Relaxed structures: amorphous Co54Ta19Ni18B9

A learned potential made each cell by melting and quenching, and DFT then relaxed it at 0 K.

A cell of the glass, with its volume free (9 B, 54 Co, 18 Ni and 19 Ta atoms), relaxed in r2SCAN:
100
Lattice="10.5177 0 0 0 10.5177 0 0 0 10.5177" pbc="T T T"
Ta 8.246 1.491 0.006
Ta 5.693 4.096 0.072
Ni 0.646 7.38 0.135
Ta 1.812 5.07 0.318
Ni 4.587 8.927 0.349
Ni 7.48 5.855 0.379
B 3.494 7.165 0.389
Co 7.075 8.181 0.603
Co 8.752 9.656 0.708
Co 3.704 0.7 0.8
Co 9.863 5.205 0.856
Co 5.313 6.492 0.996
Co 0.114 0.886 1.061
Co 1.951 2.378 1.548
Ni 6.429 10.506 1.503
B 7.868 4.325 1.624
Co 9.082 7.274 1.566
Co 4.486 2.644 1.763
Ni 6.874 2.416 1.902
Co 9.414 3.049 1.905
Co 2.662 8.229 1.963
Co 3.442 5.905 2.203
Ta 0.077 9.047 2.271
Co 0.829 6.553 2.394
Ni 1.864 0.123 2.522
Ni 5.859 4.527 2.455
B 5.328 1.119 2.659
Ta 5.605 8.223 2.651
Co 1.029 4.181 2.825
Co 7.3 6.407 2.852
Ni 4.057 9.963 2.918
Co 7.995 8.976 2.999
Ta 8.504 0.809 3.068
Co 3.39 3.827 3.242
Co 9.436 5.383 3.19
Co 0.372 1.822 3.424
B 2.355 7 3.548
Ta 7.872 3.576 4.001
Ta 3.329 1.47 4.063
Co 5.556 2.639 4.09
Co 6.151 0.063 4.175
Co 4.005 7.638 4.295
Co 1.874 8.895 4.28
Co 10.097 10.061 4.451
Ta 5.359 5.559 4.56
Ta 9.161 7.573 4.649
Ni 2.917 5.485 4.781
Co 0.844 6.507 4.799
Co 1.653 3.122 4.924
Ni 6.626 8.081 4.891
Co 10.129 4.344 5.156
Ni 7.801 5.647 5.257
Co 1.421 0.491 5.491
Co 7.382 1.742 5.53
Co 9.632 1.811 5.472
Ta 4.063 9.69 5.649
Co 3.827 3.428 5.813
Ta 8.106 9.948 6.003
Co 0.492 8.566 6.104
Co 5.205 1.402 6.214
Co 6.143 3.768 6.29
Co 1.508 4.91 6.537
Co 5.112 7.392 6.498
Ni 2.6 7.489 6.493
B 6.331 5.724 6.709
Co 10.079 6.177 6.846
Ni 2.943 1.575 6.95
Co 0.654 2.642 6.937
Ta 8.518 4.006 7.132
Co 7.569 7.205 7.1
B 9.362 8.068 7.132
Co 10.267 0.093 7.229
Ta 3.996 5.445 7.327
Co 6.033 9.432 7.25
Co 2.219 9.754 7.575
B 4.06 8.631 7.656
Co 6.859 1.319 7.909
Ni 4.863 2.951 8.211
Co 2.426 3.722 8.343
B 8.455 0.254 8.417
Co 9.371 2.035 8.387
Co 0.482 8.277 8.403
Ni 6.684 5.091 8.546
Ni 1.515 6.15 8.537
Co 0.055 4.294 8.566
Ta 4.337 0.257 8.732
Ni 8.344 8.827 8.67
B 6.94 2.981 8.908
Ta 1.438 1.398 9.024
Ta 5.813 7.521 9.046
Ni 3.05 7.79 9.038
Ta 9.159 6.487 9.16
Co 6.659 10.044 9.643
Co 10.214 10.196 9.563
Co 3.888 5.492 9.731
Co 8.479 3.939 9.909
Co 5.719 1.701 10.223
Co 3.356 2.815 10.202
Co 0.23 3.042 10.494
Ta 2.017 9.534 10.48

A cell of the glass, with its volume free (9 B, 54 Co, 18 Ni and 19 Ta atoms), relaxed in r2SCAN:
100
Lattice="10.522 0 0 0 10.522 0 0 0 10.522" pbc="T T T"
Ni 9.308 3.947 0.011
Co 7.013 4.79 0.135
Co 7.565 8.809 0.212
Ta 3.989 4.643 0.268
Co 2.114 9.283 0.332
Co 1.358 0.944 0.521
B 10.117 5.718 0.619
Co 1.323 4.69 0.706
B 5.805 8.054 0.701
Co 5.884 0.147 1.125
Co 7.599 2.351 1.061
Co 8.476 0.192 1.381
Ni 2.649 2.816 1.376
Co 4.939 6.476 1.539
Co 7.282 6.705 1.488
Ni 4.26 8.928 1.451
Ta 10.215 2.314 1.602
Co 3.389 0.537 1.717
Co 2.621 7.153 1.746
Ni 9.368 7.852 1.743
B 0.876 8.241 1.671
Co 5.17 2.131 1.968
Co 0.153 10.111 2.163
Co 8.961 5.181 2.255
Co 0.648 6.208 2.336
Ta 6.275 4.275 2.419
Ni 6.521 8.809 2.549
Co 3.18 5.054 2.74
Co 1.692 1.152 3.042
Co 2.323 9.309 2.982
Co 0.991 3.893 3.111
Ni 8.429 3.049 3.274
Ta 6.98 0.834 3.433
Co 8.776 9.652 3.48
Co 6.307 6.59 3.592
Co 4.622 10.364 3.567
Ni 0.231 8.143 3.665
Ta 3.647 2.712 3.772
Ta 4.218 7.747 3.834
Co 10.031 1.347 3.909
B 2.058 6.325 3.919
Ta 8.47 7.288 4.183
Co 4.959 4.963 4.477
Co 6.127 2.901 4.561
Ni 7.762 4.888 4.604
Co 0.133 5.903 4.587
Ni 0.67 10.131 4.75
Co 2.163 4.365 5.038
Co 6.455 8.927 4.962
Ni 1.703 1.874 5.264
Ni 8.309 1.869 5.291
Co 1.836 7.796 5.288
Ta 10.1 3.629 5.376
Ta 2.985 10.096 5.578
Co 4.54 1.43 5.729
Co 3.358 6.096 5.696
B 10.407 7.564 5.922
Ta 8.86 9.82 5.901
B 6.494 1.491 6.046
Ta 6.174 6.614 6.262
Co 4.377 3.758 6.402
Co 4.095 8.123 6.434
Co 8.938 6.15 6.486
Ta 7.202 3.745 6.713
Co 0.776 5.603 6.83
Co 10.51 1.281 6.915
Ni 0.823 9.289 6.972
Co 1.553 3.348 7.134
Ta 5.606 10.054 7.12
B 2.796 4.872 7.185
Ni 7.956 1.309 7.454
Co 2.914 1.431 7.492
Co 2.15 7.262 7.666
Co 5.57 2.02 7.905
Co 9.574 3.461 7.865
Co 4.301 5.997 7.933
Co 10.159 7.577 8.124
B 5.248 7.865 8.101
Ta 7.658 8.224 8.199
Co 9.344 10.088 8.218
Ni 3.194 9.457 8.303
Co 8.008 5.473 8.454
Co 3.649 3.4 8.624
Co 5.791 4.49 8.623
Co 1.227 0.27 8.828
B 1.402 8.631 8.956
Co 2.214 5.28 9.064
Ni 10.422 5.349 9.077
Co 7.614 3 9.162
Ta 1.229 2.849 9.482
Ta 7.143 0.541 9.604
Co 5.402 9.216 9.593
Ni 9.583 1.52 9.718
Ni 6.096 6.765 9.681
Ta 3.899 0.849 9.81
Ta 3.55 7.434 9.879
Co 8.769 6.812 10.154
Co 5.537 2.661 10.276
Ta 10.055 9.392 10.334
Ni 0.897 7.147 10.4

A cell of the glass, with its volume free (9 B, 54 Co, 18 Ni and 19 Ta atoms), relaxed in r2SCAN:
100
Lattice="10.5183 0 0 0 10.5183 0 0 0 10.5183" pbc="T T T"
Co 6.25 7.732 0.134
Ta 9.968 0.013 0.183
Ta 2.32 1.134 0.162
Ni 4.537 3.293 0.23
Co 8.193 4.211 0.254
Ni 6.061 5.345 0.438
Co 8.359 8.585 0.395
Co 0.153 2.886 0.607
Co 3.533 5.358 0.751
B 9.815 5.374 0.804
Co 5.053 0.998 0.884
Co 8.428 1.942 0.913
Co 1.244 5.041 0.968
Co 10.488 7.482 0.997
Ta 4.314 9.14 1.088
Ni 2.377 7.31 1.475
Co 2.717 3.185 1.597
Co 6.611 3.245 1.815
Ta 7.261 10.447 1.835
Ni 8.346 6.33 1.885
Ta 1.368 9.67 2.145
Ni 4.842 6.687 2.234
B 1.68 1.675 2.422
Ni 6.858 8.068 2.432
Co 3.442 0.659 2.532
Co 10.242 1.144 2.478
Co 8.993 3.892 2.466
Co 9.252 8.922 2.509
Co 4.659 4.218 2.562
Co 10.514 5.773 2.836
Ni 0.842 3.451 2.924
Co 5.615 1.622 3.127
Ni 2.563 5.441 3.134
Co 8.02 1.858 3.237
Co 6.747 5.213 3.271
Co 5.14 9.665 3.436
Ni 0.727 7.778 3.648
Ta 3.3 8.046 3.692
B 8.735 5.481 3.935
Ni 1.697 0.729 4.183
Ta 3.266 2.721 4.251
B 10.058 4.278 4.294
Ni 5.885 7.378 4.417
Co 8.633 7.499 4.408
B 3.624 10.516 4.44
Ta 7.229 9.627 4.561
Ta 9.968 10.126 4.584
Co 10.246 2.271 4.669
Co 5.797 3.323 4.824
Co 8.16 3.698 4.858
Ta 4.401 5.529 4.926
Ni 1.44 4.321 5.071
Co 5.412 0.883 5.314
Ni 8.046 1.302 5.381
Co 10.215 5.949 5.394
Co 2.124 6.655 5.393
B 10.448 7.938 5.443
Co 1.842 9.157 5.529
Co 7.35 5.669 5.746
B 1.02 0.592 5.989
Ta 4.702 9.016 6.063
Co 3.079 0.659 6.257
B 4.607 2.355 6.45
Co 7.061 7.857 6.477
Co 1.453 2.466 6.6
Co 3.316 3.913 6.691
Co 9.852 1.152 6.85
Co 9.291 9.003 6.762
Ta 9.746 3.633 6.896
Co 5.693 4.562 6.889
Co 7.046 10.185 7.032
Ni 0.897 7.631 7.166
Ta 7.01 2.272 7.301
Co 1.208 5.158 7.319
Co 3.367 6.276 7.403
Ta 9.198 6.543 7.552
Co 5.037 0.714 7.691
Co 3.016 8.565 7.793
Ta 1.139 10.144 8.111
Co 2.939 1.678 8.317
Co 4.84 3.06 8.4
Ni 7.793 4.484 8.381
Ta 6.222 6.465 8.409
Co 5.422 8.766 8.395
Co 8.939 0.071 8.531
Co 7.806 8.48 8.647
Ni 0.529 1.946 8.882
Co 4.335 5.116 9.142
Co 8.837 2.37 9.175
Co 10.118 8.395 9.18
Ta 2.162 3.812 9.307
Co 10.166 4.543 9.385
Co 3.783 10.084 9.366
Ta 1.422 6.652 9.473
Ta 6.672 0.072 9.64
B 4.592 1.493 9.566
Ni 3.871 7.46 9.782
Ni 6.586 2.6 9.927
Co 8.523 6.421 9.968
Co 1.781 9.084 10.335

A cell of the glass, with its volume free (9 B, 54 Co, 18 Ni and 19 Ta atoms), relaxed in r2SCAN:
100
Lattice="10.5214 0 0 0 10.5214 0 0 0 10.5214" pbc="T T T"
Ni 8.577 0.039 0.162
Ta 4.714 6.285 0.274
Co 1.402 6.854 0.356
Co 3.728 8.962 0.362
Ni 5.273 2.475 0.708
Ni 8.519 4.132 0.688
Co 0.507 4.267 0.689
Ni 10.374 8.869 0.654
Ni 7.222 6.113 0.911
Co 6.115 0.189 1.191
B 1.172 2.328 1.195
Ni 2.808 5.01 1.156
Co 3.461 1.049 1.438
Ni 0.052 0.629 1.491
Ta 8.173 8.111 1.642
Co 5.499 4.649 2.043
Co 2.876 7.449 2.008
Co 9.835 5.68 2.132
Ni 1.916 9.708 2.13
Co 7.081 2.477 2.318
B 1.378 5.899 2.289
Co 5.615 7.309 2.366
B 5.14 1.525 2.548
Ta 9.636 2.873 2.507
Co 3.668 3.152 2.483
Ta 8.388 0.148 2.567
Co 1.418 3.899 2.767
Co 7.73 4.961 2.901
Ta 4.437 9.613 2.917
Co 1.768 1.612 3
Ta 0.398 7.929 3.028
Ta 3.63 5.751 3.612
Co 6.983 8.729 3.814
Co 0.073 0.482 3.901
Co 6.276 0.663 3.931
Co 8.752 6.974 3.87
Co 3.801 1.248 4.109
B 2.327 10.316 4.074
Ni 0.489 5.39 4.218
B 4.785 7.744 4.18
Ta 5.402 3.258 4.279
Co 2.734 8.189 4.37
Co 7.823 3.497 4.533
Co 8.476 1.343 4.651
Ta 6.404 6.164 4.69
Co 9.166 9.219 4.677
Co 0.008 2.783 4.861
Ta 2.418 3.517 5.034
Co 0.935 9.39 5.267
Co 8.898 5.216 5.468
Co 5.549 9.142 5.538
B 5.176 0.678 5.553
Ni 1.759 1.23 5.584
Co 10.487 7.138 5.645
Ni 2.203 5.944 5.825
Ni 3.359 10.056 5.917
Co 4.526 4.846 5.984
Co 7.844 7.762 6.132
Co 6.653 2.05 6.232
Co 9.966 0.602 6.291
Co 4.154 2.312 6.345
Co 8.894 2.939 6.475
Ta 4.203 7.298 6.499
Ta 7.494 10.266 6.544
Co 0.319 4.561 6.619
Co 6.881 4.53 6.827
Co 1.918 8.106 6.908
B 6.526 6.512 7.084
Co 9.95 8.848 7.095
Co 5.117 0.243 7.489
Co 8.962 6.308 7.543
Co 1.384 10.286 7.472
Ta 0.567 2.297 7.778
Ta 2.953 4.377 7.85
Co 0.695 6.503 7.949
Co 6.1 8.403 7.898
Co 2.937 1.429 8.012
Ni 8.43 1.485 8.288
Co 5.09 5.712 8.344
Ta 5.634 2.657 8.409
Co 3.363 9.354 8.376
Ta 8.626 3.955 8.679
Co 10.159 0.026 8.936
Co 0.603 4.534 9.039
Co 2.831 6.857 8.954
Ta 8.466 8.656 9.039
Co 7.241 6.396 9.088
B 4.577 7.821 9.074
Ni 6.751 0.048 9.206
Co 1.007 8.504 9.151
B 5.098 9.535 9.355
Ni 4.353 0.783 9.789
Ni 2.125 2.792 10.014
Co 4.091 4.006 9.998
Ta 1.789 0.265 10.149
Ni 6.434 4.307 10.088
Co 10.099 2.278 10.189
Ta 9.623 6.336 10.216
Co 7.498 2.072 10.462
Ni 6.23 8.325 10.474
